Relaxed surfaces of BaBi2Zr4Ru2 (P4/mmm)

Miller indices refer to the conventional cell with roughly a = 4.6 Å, c = 10.5 Å. A slab's termination, or an adsorbate's site, needn't be the most stable one. Unless it was free, the lattice is the bulk crystal's, which may come from another functional.

A (001) slab with Ba beyond the crystal's formula (2 Ba, 2 Bi, 2 Ru and 4 Zr atoms), relaxed in r2SCAN:
10
Lattice="4.5313 0 0 0 4.5313 0 0 0 27.0881" pbc="T T F"
Ba 0 0 8.392
Bi 2.266 2.266 9.643
Zr 2.266 0 11.891
Zr 0 2.266 11.891
Ru 0 0 13.544
Ru 2.266 2.266 13.544
Zr 2.266 0 15.197
Zr 0 2.266 15.197
Bi 2.266 2.266 17.445
Ba 0 0 18.697

A (001) slab (2 Ba, 4 Bi, 4 Ru and 8 Zr atoms), relaxed in r2SCAN:
18
Lattice="6.4083 0 0 0 6.4083 0 0 0 27.0881" pbc="T T F"
Ba 0 0 8.425
Bi 3.204 0 9.717
Bi 0 3.204 9.717
Zr 1.609 1.609 11.897
Zr 4.799 1.609 11.897
Zr 1.609 4.799 11.897
Zr 4.799 4.799 11.897
Ru 0 0 13.544
Ru 3.204 0 13.544
Ru 0 3.204 13.544
Ru 3.204 3.204 13.545
Zr 1.595 1.595 15.192
Zr 4.813 1.595 15.192
Zr 1.595 4.813 15.192
Zr 4.813 4.813 15.192
Bi 3.204 0 17.371
Bi 0 3.204 17.371
Ba 3.204 3.204 18.664

A (001) slab with Ba2Bi2 beyond the crystal's formula (4 Ba, 6 Bi, 4 Ru and 8 Zr atoms), relaxed in r2SCAN:
22
Lattice="6.4083 0 0 0 6.4083 0 0 0 30.8181" pbc="T T F"
Bi 3.204 0 8.524
Ba 0 0 9.944
Ba 3.204 3.204 9.944
Bi 0 3.204 11.537
Bi 3.204 0 11.641
Zr 1.594 1.61 13.758
Zr 4.814 1.61 13.758
Zr 1.594 4.798 13.758
Zr 4.814 4.798 13.758
Ru 0 0 15.409
Ru 3.204 0 15.409
Ru 0 3.204 15.409
Ru 3.204 3.204 15.409
Zr 1.594 1.61 17.06
Zr 4.814 1.61 17.06
Zr 1.594 4.798 17.06
Zr 4.814 4.798 17.06
Bi 3.204 0 19.177
Bi 0 3.204 19.282
Ba 0 0 20.875
Ba 3.204 3.204 20.875
Bi 3.204 0 22.294
